Relaxed crystal structures

Y3Co2Si7 (Amm2), relaxed in r2SCAN:
{"group": "Amm2", "cell": {"a": 4.038, "b": 3.987, "c": 24.674}, "sites": [["Y", "2a", 0, 0, 0], ["Y", "2a", 0, 0, 0.3689], ["Y", "2b", 0.5, 0, 0.6833], ["Co", "2b", 0.5, 0, 0.5548], ["Co", "2b", 0.5, 0, 0.8142], ["Si", "2a", 0, 0, 0.2033], ["Si", "2a", 0, 0, 0.5946], ["Si", "2a", 0, 0, 0.7751], ["Si", "2b", 0.5, 0, 0.0942], ["Si", "2b", 0.5, 0, 0.2751], ["Si", "2b", 0.5, 0, 0.4636], ["Si", "2b", 0.5, 0, 0.9062]]}

La2CoCu3Si4 (P42/nnm), relaxed in r2SCAN:
{"group": "P4_2/nnm", "origin": 1, "cell": {"a": 5.849, "c": 9.867}, "sites": [["La", "4e", 0.25, 0.25, 0.25], ["Co", "2a", 0, 0, 0], ["Cu", "2b", 0, 0, 0.5], ["Cu", "4c", 0, 0.5, 0], ["Si", "8m", 0.2455, 0.2455, 0.8757]]}

Ce2CoCu3Si4 (P42/nnm), relaxed in r2SCAN:
{"group": "P4_2/nnm", "origin": 1, "cell": {"a": 5.745, "c": 9.796}, "sites": [["Ce", "4e", 0.25, 0.25, 0.25], ["Co", "2a", 0, 0, 0], ["Cu", "2b", 0, 0, 0.5], ["Cu", "4c", 0, 0.5, 0], ["Si", "8m", 0.2457, 0.2457, 0.8732]]}

Hf5CoSi4 (P4/mnc), relaxed in r2SCAN:
{"group": "P4/mnc", "cell": {"a": 6.728, "c": 7.499}, "sites": [["Co", "2a", 0, 0, 0], ["Hf", "2b", 0, 0, 0.5], ["Hf", "8g", 0.1749, 0.6749, 0.25], ["Si", "8h", 0.3707, 0.879, 0]]}

La4Co2Cu5Si8 (P-42m), relaxed in r2SCAN:
{"group": "P-42m", "cell": {"a": 5.876, "c": 9.724}, "sites": [["La", "4n", 0.2519, 0.2519, 0.2459], ["Co", "1a", 0, 0, 0], ["Co", "1b", 0.5, 0.5, 0.5], ["Cu", "1c", 0, 0, 0.5], ["Cu", "2e", 0.5, 0, 0], ["Cu", "2f", 0.5, 0, 0.5], ["Si", "4n", 0.2445, 0.2445, 0.8782], ["Si", "4n", 0.2535, 0.2535, 0.6252]]}
